Relaxed structures: C2/m Pt3Si(10-1) on Cmce P(010)

1 cell of Pt3Si(10-1) on 3 of P(010), with [101] along [10-1]; the film is strained by +2.3% and −1.9% in the plane and +0.2% along its normal. The learned potential PET-MAD placed the film on the substrate, for up to three pairs of terminations. DFT then relaxed up to 6 Å on each side of the interface, with the rest of the substrate held and the rest of the film rigid, and the same atoms of each slab alone.

The interface (60 P, 30 Pt and 10 Si atoms), relaxed in r2SCAN+rVV10:
100
Lattice="3.2871 4.4837 0 -6.5743 4.4837 0 0 0 51.2" pbc="T T F"
P -0.008 0.436 6.84
P -1.651 1.893 6.847
P -3.295 4.92 6.84
P -0.008 4.92 6.84
P -4.939 6.376 6.847
P -1.651 6.376 6.847
P -1.651 2.674 8.937
P 1.636 2.674 8.937
P -3.296 4.137 8.932
P -0.009 4.137 8.932
P -1.651 7.158 8.937
P -3.296 8.621 8.932
P 0 1.855 12.152
P -4.931 4.871 12.152
P -1.644 4.871 12.152
P 1.644 4.871 12.152
P -3.287 6.339 12.152
P 0 6.339 12.152
P -3.287 2.629 14.263
P 0 2.629 14.263
P -4.931 4.097 14.263
P -1.644 4.097 14.263
P 1.644 4.097 14.263
P -3.287 7.112 14.263
P 0 0.387 17.482
P -1.644 1.855 17.482
P -3.287 4.871 17.482
P 0 4.871 17.482
P -4.931 6.339 17.482
P -1.644 6.339 17.482
P -1.644 2.629 19.593
P 1.644 2.629 19.593
P -3.287 4.097 19.593
P 0 4.097 19.593
P -1.644 7.112 19.593
P -3.287 8.58 19.593
P 0 1.855 22.812
P -4.931 4.871 22.812
P -1.644 4.871 22.812
P 1.644 4.871 22.812
P -3.287 6.339 22.812
P 0 6.339 22.812
P -3.287 2.629 24.923
P 0 2.629 24.923
P -4.931 4.097 24.923
P -1.644 4.097 24.923
P 1.644 4.097 24.923
P -3.287 7.112 24.923
P -0.006 0.28 27.963
P -4.9 6.228 27.988
P -1.731 1.702 28.132
P -1.613 6.214 28.078
P -3.274 4.75 28.201
P -0.043 4.693 28.33
P -3.289 8.449 30.032
P 1.616 2.55 30.066
P -1.721 2.505 30.218
P -1.603 7.053 30.182
P -3.274 4.154 30.404
P -0.056 4.022 30.624
Pt -1.691 5.406 31.736
Pt -4.402 5.738 31.832
Pt 1.024 5.676 32.015
Si -0.049 0.645 32.151
Pt 0.1 3.023 32.936
Pt -2.368 7.694 33.008
Pt -2.938 3.627 33.484
Si 2.131 2.908 34.053
Si -1.698 5.448 34.278
Pt -0.045 0.76 34.706
Pt 0.52 5.801 35.018
Pt -0.88 3.411 35.413
Pt -3.893 5.494 35.408
Pt -1.738 7.464 35.649
Pt 1.708 3.468 36.301
Si -2.902 3.159 36.619
Si -0.174 0.838 37.054
Pt -1.821 5.321 37.373
Pt 0.895 5.348 38.132
Pt -4.644 5.774 38.124
Pt -0.47 2.91 38.161
Pt -2.722 7.819 38.154
Pt -3.297 3.363 38.913
Si 1.66 3.365 39.271
Si -1.89 5.297 39.713
Pt -0.229 0.786 40.13
Pt -1.11 3.291 40.804
Pt -4.08 5.371 40.774
Pt 0.224 5.727 40.804
Pt -2.144 7.384 40.857
Pt 1.576 3.339 41.594
Si -3.276 3.392 41.855
Si -0.307 0.752 42.505
Pt -1.93 5.237 42.707
Pt -0.615 2.876 43.535
Pt 0.784 5.301 43.524
Pt -4.731 5.635 43.488
Pt -2.818 7.713 43.569
Pt -3.436 3.249 44.057
Si 1.571 3.301 44.4

The strained slab of C2/m Pt3Si(10-1) alone (30 Pt and 10 Si atoms), relaxed in r2SCAN+rVV10:
40
Lattice="3.2871 4.4837 0 -6.5743 4.4837 0 0 0 25.6" pbc="T T F"
Si -0.087 0.948 6.55
Pt -1.673 5.462 6.921
Pt 1.006 5.501 7.378
Pt -4.477 5.862 7.422
Pt -2.589 7.905 7.417
Pt -0.358 3.099 7.466
Pt -3.171 3.487 8.201
Si 1.795 3.507 8.451
Si -1.831 5.313 9.135
Pt -0.092 0.903 9.357
Pt -3.996 5.421 10.132
Pt 0.321 5.805 10.082
Pt -2.041 7.47 10.131
Pt -1.029 3.332 10.167
Pt 1.697 3.442 10.822
Si -3.22 3.408 11.227
Si -0.198 0.841 11.694
Pt -1.811 5.34 12.03
Pt -0.46 2.929 12.817
Pt 0.905 5.368 12.788
Pt -4.635 5.793 12.78
Pt -2.712 7.838 12.81
Pt -3.287 3.383 13.569
Si 1.67 3.384 13.927
Si -1.88 5.316 14.369
Pt -0.219 0.805 14.786
Pt -4.07 5.39 15.43
Pt -1.1 3.311 15.46
Pt 0.234 5.746 15.46
Pt -2.134 7.404 15.513
Pt 1.586 3.358 16.25
Si -3.266 3.412 16.511
Si -0.297 0.772 17.161
Pt -1.92 5.256 17.363
Pt -4.721 5.655 18.144
Pt -0.605 2.895 18.192
Pt 0.794 5.321 18.18
Pt -2.808 7.733 18.225
Pt -3.426 3.268 18.713
Si 1.581 3.321 19.056
